Relaxed structures: P21/c La2SiO5(10-1) on C2/m As2Te3(001)

2 cells of La2SiO5(10-1) on 5 of As2Te3(001), with [111] along [1-50]; the film is strained by +3.9% and −2.3% in the plane and −0.5% along its normal. The learned potential PET-MAD placed the film on the substrate, for up to three pairs of terminations. DFT then relaxed up to 6 Å on each side of the interface, with the rest of the substrate held and the rest of the film rigid, and the same atoms of each slab alone.

The interface (60 As, 48 La, 120 O, 24 Si and 90 Te atoms), relaxed in r2SCAN+rVV10:
342
Lattice="-10.0541 -7.3267 0 10.0541 -7.3267 0 0 0 61.44" pbc="T T F"
As -6.018 -7.676 6.56
As -1.996 -7.676 6.56
As 2.025 -7.676 6.56
As 6.047 -7.676 6.56
As 0.014 -0.349 6.56
Te 0.003 -12.551 7.407
Te -6.029 -5.224 7.407
Te -2.008 -5.224 7.407
Te 2.014 -5.224 7.407
Te 6.036 -5.224 7.407
Te -8.029 -8.746 7.997
Te -4.008 -8.746 7.997
Te 0.014 -8.746 7.997
Te 4.036 -8.746 7.997
Te 8.057 -8.746 7.997
As -8.047 -6.027 9.376
As -4.025 -6.027 9.376
As -0.003 -6.027 9.376
As 4.018 -6.027 9.376
As 8.04 -6.027 9.376
Te -2.01 -10.848 10.473
Te 2.012 -10.848 10.473
Te -4.021 -3.521 10.473
Te 0.001 -3.521 10.473
Te 4.022 -3.521 10.473
Te -0.002 -14.357 11.129
Te -6.034 -7.03 11.129
Te -2.012 -7.03 11.129
Te 2.009 -7.03 11.129
Te 6.031 -7.03 11.129
As 0 -11.829 12.225
As -6.032 -4.503 12.225
As -2.011 -4.503 12.225
As 2.011 -4.503 12.225
As 6.032 -4.503 12.225
Te -4.022 -9.211 13.685
Te 0 -9.211 13.685
Te 4.022 -9.211 13.685
Te -2.011 -1.884 13.685
Te 2.011 -1.884 13.685
Te -2.011 -12.734 14.156
Te 2.011 -12.734 14.156
Te -4.022 -5.407 14.156
Te 0 -5.407 14.156
Te 4.022 -5.407 14.156
As -2.011 -10.3 15.183
As 2.011 -10.3 15.183
As -4.022 -2.974 15.183
As 0 -2.974 15.183
As 4.022 -2.974 15.183
As 0 -14.109 16.437
As -6.032 -6.782 16.437
As -2.011 -6.782 16.437
As 2.011 -6.782 16.437
As 6.032 -6.782 16.437
Te -4.022 -11.675 17.463
Te 0 -11.675 17.463
Te 4.022 -11.675 17.463
Te -2.011 -4.349 17.463
Te 2.011 -4.349 17.463
Te -8.043 -7.872 17.934
Te -4.022 -7.872 17.934
Te 0 -7.872 17.934
Te 4.022 -7.872 17.934
Te 8.043 -7.872 17.934
As -2.011 -12.58 19.394
As 2.011 -12.58 19.394
As -4.022 -5.253 19.394
As 0 -5.253 19.394
As 4.022 -5.253 19.394
Te -6.032 -10.048 20.48
Te -2.011 -10.048 20.48
Te 2.011 -10.048 20.48
Te 6.032 -10.048 20.48
Te 0 -2.721 20.48
Te 0 -13.552 21.129
Te -6.032 -6.225 21.129
Te -2.011 -6.225 21.129
Te 2.011 -6.225 21.129
Te 6.032 -6.225 21.129
As -4.022 -11.02 22.215
As 0 -11.02 22.215
As 4.022 -11.02 22.215
As -2.011 -3.693 22.215
As 2.011 -3.693 22.215
Te -8.043 -8.401 23.674
Te -4.022 -8.401 23.674
Te 0 -8.401 23.674
Te 4.022 -8.401 23.674
Te 8.043 -8.401 23.674
Te -2.011 -11.924 24.146
Te 2.011 -11.924 24.146
Te -4.022 -4.597 24.146
Te 0 -4.597 24.146
Te 4.022 -4.597 24.146
As -6.033 -9.491 25.172
As -2.011 -9.491 25.172
As 2.011 -9.491 25.172
As 6.032 -9.491 25.172
As 0 -2.164 25.172
As 0 -13.299 26.426
As -6.032 -5.972 26.426
As -2.011 -5.972 26.426
As 2.011 -5.972 26.426
As 6.032 -5.972 26.426
Te -4.022 -10.866 27.453
Te 0 -10.866 27.453
Te 4.022 -10.866 27.453
Te -2.011 -3.539 27.453
Te 2.011 -3.539 27.453
Te -8.043 -7.062 27.924
Te -4.022 -7.062 27.924
Te 0 -7.062 27.924
Te 4.022 -7.062 27.924
Te 8.043 -7.062 27.924
As -2.011 -11.77 29.384
As 2.011 -11.77 29.384
As -4.022 -4.444 29.384
As 0 -4.443 29.384
As 4.022 -4.444 29.384
Te -6.05 -9.266 30.493
Te -2.033 -9.28 30.489
Te 6.028 -9.259 30.524
Te 2.05 -9.247 30.46
Te 0.021 -1.95 30.582
Te 0.007 -12.769 31.095
Te -6.048 -5.443 31.108
Te -2.05 -5.432 31.076
Te 2.021 -5.441 31.097
Te 6.04 -5.424 31.126
As -3.947 -10.281 32.227
As 4.001 -10.268 32.246
As -0.011 -10.18 32.185
As -2.013 -2.978 32.218
As 2.012 -2.986 32.261
Te -0.032 -7.516 33.241
Te 8.046 -7.582 33.549
Te -8.023 -7.595 33.618
Te 3.933 -7.591 33.58
Te -3.997 -7.549 33.582
Te -1.938 -11.041 34.089
Te -4.078 -3.767 34.242
Te 0.009 -3.839 34.162
Te 2.013 -11.025 34.284
Te 4.072 -3.795 34.353
As -1.839 -8.538 34.866
As 5.973 -8.599 34.966
As -0.006 -1.358 34.977
As -5.955 -8.642 35.076
As 2.058 -8.599 35.315
O -6.604 -6.416 36.919
O 3.764 -6.335 36.869
O 2.928 -8.959 37.004
O 0.035 -10.255 37.238
O 0.016 -3.233 37.325
O -2.489 -11.603 37.392
O -2.561 -4.393 37.418
O -7.766 -8.968 37.476
La 2.312 -4.215 37.615
La 2.182 -11.73 37.701
O 7.487 -7.884 37.726
O -2.769 -7.79 37.702
La -4.262 -6.057 37.71
Si 3.204 -7.516 37.835
La 6.043 -6.073 37.787
Si -7.08 -7.587 37.983
Si -1.048 -11.176 38.059
Si -1.12 -4.087 38.13
La 6.163 -9.743 38.245
La -3.936 -9.709 38.264
La -0.5 -8.008 38.25
La -0.279 -0.967 38.296
O 1.872 -6.912 38.536
O -5.561 -4.188 38.507
O 4.54 -4.162 38.525
O -0.206 -12.444 38.604
O -0.372 -5.413 38.667
O -5.692 -7.914 38.823
O 4.45 -7.897 38.832
O -8.213 -6.758 38.839
O -1.604 -10.069 39.173
O -1.6 -2.927 39.227
O 2.048 -3.892 39.947
O 2.072 -11.1 39.968
O -3.959 -6.007 40.337
O 6.151 -6.001 40.33
O -1.497 -7.284 40.378
O 8.618 -7.26 40.375
O 0.725 -8.728 40.507
O 0.683 -1.542 40.506
O -4.155 -9.76 40.583
O 5.912 -9.766 40.575
La 0.692 -13.229 40.83
La 0.752 -6.009 40.819
La 4.392 -4.257 40.923
La -5.684 -4.244 40.928
Si 1.497 -10.019 41.084
Si 1.5 -2.803 41.079
Si -2.588 -6.367 41.191
Si 7.508 -6.381 41.197
La -5.467 -7.893 41.349
La 4.616 -7.907 41.354
La -1.791 -9.553 41.474
La -1.789 -2.262 41.475
O -7.013 -6.088 41.706
O 3.052 -6.12 41.68
O -1.823 -12.4 41.802
O -1.853 -5.07 41.798
O 0.454 -10.94 41.949
O 2.874 -9.656 41.924
O 2.883 -2.389 41.882
O 0.49 -3.717 41.98
O -3.108 -7.494 42.29
O 6.946 -7.494 42.29
O 0.468 -13.807 43.177
O 0.468 -6.48 43.177
O -3.108 -10.269 43.477
O -5.436 -4.383 43.508
O 4.618 -4.382 43.508
O -3.108 -2.942 43.477
O -0.701 -8.942 43.639
O -0.701 -1.615 43.639
O -5.68 -7.909 43.75
O 4.374 -7.909 43.75
La -0.798 -11.724 44.022
La -0.798 -4.397 44.022
La -7.201 -6.084 44.112
La 2.853 -6.084 44.112
Si -0.031 -7.62 44.264
Si -0.031 -0.293 44.264
Si -4.111 -11.222 44.355
Si -4.111 -3.895 44.355
La 3.02 -9.74 44.508
La 3.02 -2.413 44.508
La -3.365 -8.056 44.619
La 6.689 -8.056 44.619
O 1.526 -11.569 44.895
O 1.526 -4.243 44.895
O -3.232 -5.094 44.976
O 6.822 -5.094 44.976
O -8.699 -7.926 45.108
O 1.355 -7.926 45.108
O -1.129 -6.806 45.169
O 8.925 -6.806 45.169
O -4.756 -10.174 45.452
O 5.298 -10.174 45.452
O -0.926 -11.13 46.35
O -0.926 -3.803 46.35
O -4.557 -7.17 46.637
O 5.497 -7.17 46.637
O -7.039 -6.05 46.695
O 3.015 -6.05 46.695
O -2.46 -8.892 46.821
O 7.594 -8.892 46.821
O 2.851 -9.728 46.912
O 2.851 -2.402 46.912
La -2.32 -5.921 47.184
La 7.735 -5.921 47.184
La 1.357 -11.563 47.293
La 1.357 -4.236 47.293
Si -1.572 -10.082 47.447
Si -1.572 -2.755 47.447
Si -5.653 -6.355 47.541
Si 4.401 -6.355 47.541
La -8.536 -7.893 47.688
La 1.518 -7.893 47.688
La -4.886 -9.574 47.779
La 5.168 -9.574 47.779
O -0.004 -13.392 48.054
O -0.004 -6.066 48.054
O -4.981 -5.034 48.163
O 5.073 -5.034 48.163
O -2.567 -11.037 48.332
O -0.249 -9.586 48.291
O -2.567 -3.711 48.332
O -0.249 -2.26 48.291
O -6.154 -7.494 48.628
O 3.9 -7.494 48.628
O -2.578 -6.48 49.515
O 7.477 -6.48 49.515
O 1.572 -11.709 49.846
O 3.9 -10.269 49.815
O 1.572 -4.383 49.846
O 3.9 -2.942 49.815
O -3.829 -8.893 50.003
O 6.225 -8.892 50.003
O -8.737 -7.899 50.086
O 1.317 -7.899 50.086
La -3.883 -11.725 50.329
La -3.883 -4.398 50.329
La -0.205 -13.415 50.444
La -0.205 -6.088 50.444
Si -3.108 -7.593 50.617
Si 6.946 -7.593 50.617
Si 2.905 -11.235 50.683
Si 2.905 -3.908 50.683
La -0.003 -9.735 50.862
La -0.003 -2.408 50.862
La -6.391 -8.004 50.987
La 3.663 -8.004 50.987
O -1.537 -11.547 51.198
O -1.537 -4.22 51.198
O -6.322 -5.146 51.295
O 3.732 -5.146 51.295
O -1.728 -7.972 51.454
O 8.326 -7.972 51.454
O -4.185 -6.702 51.468
O 5.869 -6.702 51.468
O 2.308 -10.167 51.8
O 2.308 -2.841 51.8
O -4.074 -11.14 52.621
O -4.074 -3.813 52.621
O -0.026 -13.371 52.955
O -7.588 -7.271 52.974
O 2.466 -7.271 52.974
O -0.026 -6.045 52.955
O -5.386 -8.731 53.162
O 4.668 -8.731 53.162
O -0.12 -9.815 53.276
O -0.12 -2.489 53.276
La -1.779 -11.585 53.516
La -5.365 -5.764 53.548
La 4.69 -5.764 53.548
La -1.779 -4.258 53.516
Si -4.553 -9.988 53.737
Si 5.501 -9.988 53.737
Si -8.707 -6.415 53.831
Si 1.347 -6.415 53.831
La -1.5 -7.867 53.979
La 8.554 -7.867 53.979
La 2.172 -9.78 54.071
La 2.172 -2.453 54.071
O -3.015 -6.099 54.185
O 7.039 -6.099 54.185
O 2.072 -12.362 54.287
O 2.072 -5.035 54.287
O -3.1 -9.619 54.395
O -3.1 -2.292 54.395
O 4.426 -10.863 54.598
O 4.426 -3.536 54.598
O -9.278 -7.533 54.892
O 0.776 -7.533 54.892

The strained slab of P21/c La2SiO5(10-1) alone (48 La, 120 O and 24 Si atoms), relaxed in r2SCAN+rVV10:
192
Lattice="-10.0541 -7.3267 0 10.0541 -7.3267 0 0 0 32" pbc="T T F"
O -6.484 -6.47 7.005
O 3.63 -6.464 6.995
O -0.077 -10.392 7.29
O -0.048 -3.2 7.305
O -2.596 -11.663 7.495
O -2.617 -4.371 7.478
O -7.76 -8.986 7.591
O 2.418 -9.011 7.563
O -2.7 -7.87 7.716
O 7.396 -7.904 7.726
La 2.161 -11.481 7.837
La 2.201 -4.261 7.833
La -4.238 -6.112 7.922
La 5.896 -6.125 7.934
Si 3.044 -7.594 8.045
Si -7.068 -7.59 8.061
Si -1.141 -11.283 8.156
Si -1.153 -4.057 8.155
La -0.399 -8.152 8.35
La -3.928 -9.728 8.401
La 6.149 -9.74 8.398
La -0.295 -0.959 8.354
O -5.572 -4.166 8.621
O 4.488 -4.172 8.618
O -0.302 -12.535 8.729
O -0.372 -5.361 8.704
O -8.216 -6.755 8.897
O 1.881 -6.742 8.852
O -5.697 -7.943 8.958
O 4.405 -7.917 8.968
O -1.626 -10.142 9.281
O -1.597 -2.905 9.287
O 2.028 -11.15 10.104
O 2.01 -3.874 10.095
O -1.522 -7.307 10.457
O 8.554 -7.301 10.452
O -3.976 -6.022 10.452
O 6.099 -6.014 10.454
O 0.678 -8.782 10.606
O 0.659 -1.516 10.599
O -4.169 -9.786 10.709
O 5.902 -9.787 10.708
La 0.677 -13.28 10.907
La 0.697 -5.995 10.921
La -5.711 -4.259 11.048
La 4.351 -4.267 11.046
Si 1.46 -10.053 11.213
Si 1.459 -2.773 11.208
Si -2.598 -6.397 11.296
Si 7.473 -6.402 11.297
La -5.495 -7.913 11.463
La 4.576 -7.914 11.466
La -1.814 -9.582 11.583
La -1.81 -2.266 11.579
O -7.029 -6.106 11.812
O 3.026 -6.116 11.812
O -1.845 -12.427 11.898
O -1.859 -5.099 11.894
O 2.842 -9.676 12.032
O 2.843 -2.376 12.012
O 0.425 -10.972 12.079
O 0.436 -3.683 12.093
O -3.134 -7.512 12.4
O 6.92 -7.512 12.4
O 0.443 -13.824 13.287
O 0.443 -6.497 13.287
O -3.134 -10.286 13.586
O -5.462 -4.4 13.618
O 4.592 -4.4 13.618
O -3.134 -2.96 13.586
O -0.727 -8.959 13.748
O -0.727 -1.632 13.748
O -5.706 -7.926 13.859
O 4.348 -7.926 13.859
La -0.824 -11.741 14.132
La -0.824 -4.415 14.132
La -7.227 -6.101 14.222
La 2.827 -6.101 14.222
Si -0.057 -7.637 14.374
Si -0.057 -0.311 14.374
Si -4.137 -11.239 14.465
Si -4.137 -3.913 14.465
La 2.995 -9.757 14.618
La 2.995 -2.43 14.618
La -3.391 -8.074 14.729
La 6.663 -8.074 14.729
O 1.5 -11.586 15.005
O 1.5 -4.26 15.005
O -3.257 -5.111 15.085
O 6.797 -5.111 15.085
O -8.725 -7.943 15.217
O 1.329 -7.943 15.217
O -1.155 -6.824 15.279
O 8.899 -6.824 15.279
O -4.781 -10.191 15.562
O 5.273 -10.191 15.562
O -0.951 -11.147 16.46
O -0.951 -3.82 16.46
O -4.582 -7.188 16.747
O 5.472 -7.188 16.747
O -7.065 -6.067 16.805
O 2.989 -6.067 16.805
O -2.486 -8.909 16.931
O 7.568 -8.909 16.931
O 2.825 -9.746 17.021
O 2.825 -2.419 17.021
La -2.345 -5.939 17.293
La 7.709 -5.939 17.293
La 1.331 -11.58 17.403
La 1.331 -4.254 17.403
Si -1.598 -10.099 17.556
Si -1.598 -2.772 17.556
Si -5.679 -6.372 17.65
Si 4.375 -6.372 17.65
La -8.561 -7.91 17.797
La 1.493 -7.91 17.797
La -4.912 -9.591 17.889
La 5.142 -9.591 17.889
O -0.03 -13.409 18.164
O -0.03 -6.083 18.164
O -5.006 -5.051 18.273
O 5.048 -5.051 18.273
O -2.592 -11.055 18.442
O -0.275 -9.604 18.4
O -2.592 -3.728 18.442
O -0.275 -2.277 18.4
O -6.179 -7.512 18.738
O 3.875 -7.512 18.738
O -2.603 -6.497 19.625
O 7.451 -6.497 19.625
O 3.874 -10.286 19.924
O 3.874 -2.96 19.924
O 1.547 -11.726 19.956
O 1.547 -4.4 19.956
O -3.854 -8.91 20.112
O 6.2 -8.91 20.112
O -8.762 -7.916 20.195
O 1.292 -7.916 20.195
La -3.909 -11.742 20.439
La -3.909 -4.415 20.439
La -0.231 -13.432 20.553
La -0.231 -6.105 20.553
Si -3.134 -7.611 20.726
Si 6.92 -7.611 20.726
Si 2.88 -11.252 20.792
Si 2.879 -3.925 20.792
La -0.029 -9.752 20.971
La -0.029 -2.425 20.971
La -6.417 -8.021 21.096
La 3.637 -8.021 21.096
O -1.563 -11.564 21.307
O -1.563 -4.237 21.307
O -6.348 -5.163 21.405
O 3.706 -5.163 21.405
O -1.753 -7.989 21.563
O 8.301 -7.989 21.563
O -4.21 -6.719 21.578
O 5.844 -6.719 21.578
O 2.282 -10.184 21.91
O 2.282 -2.858 21.91
O -4.1 -11.157 22.73
O -4.1 -3.83 22.73
O -0.052 -13.389 23.064
O -7.614 -7.288 23.083
O 2.44 -7.288 23.083
O -0.052 -6.062 23.064
O -5.412 -8.748 23.272
O 4.642 -8.748 23.272
O -0.145 -9.832 23.386
O -0.145 -2.506 23.386
La -1.805 -11.602 23.626
La -1.805 -4.276 23.626
La -5.39 -5.781 23.657
La 4.664 -5.781 23.657
Si -4.579 -10.005 23.846
Si 5.475 -10.005 23.846
Si -8.732 -6.433 23.941
Si 1.322 -6.433 23.941
La -1.526 -7.884 24.089
La 8.528 -7.884 24.089
La 2.147 -9.797 24.18
La 2.147 -2.47 24.18
O -3.041 -6.116 24.295
O 7.013 -6.117 24.295
O 2.047 -12.379 24.396
O 2.047 -5.052 24.396
O -3.126 -9.636 24.505
O -3.126 -2.31 24.505
O 4.4 -10.88 24.707
O 4.4 -3.554 24.707
O -9.304 -7.551 25.001
O 0.75 -7.55 25.001
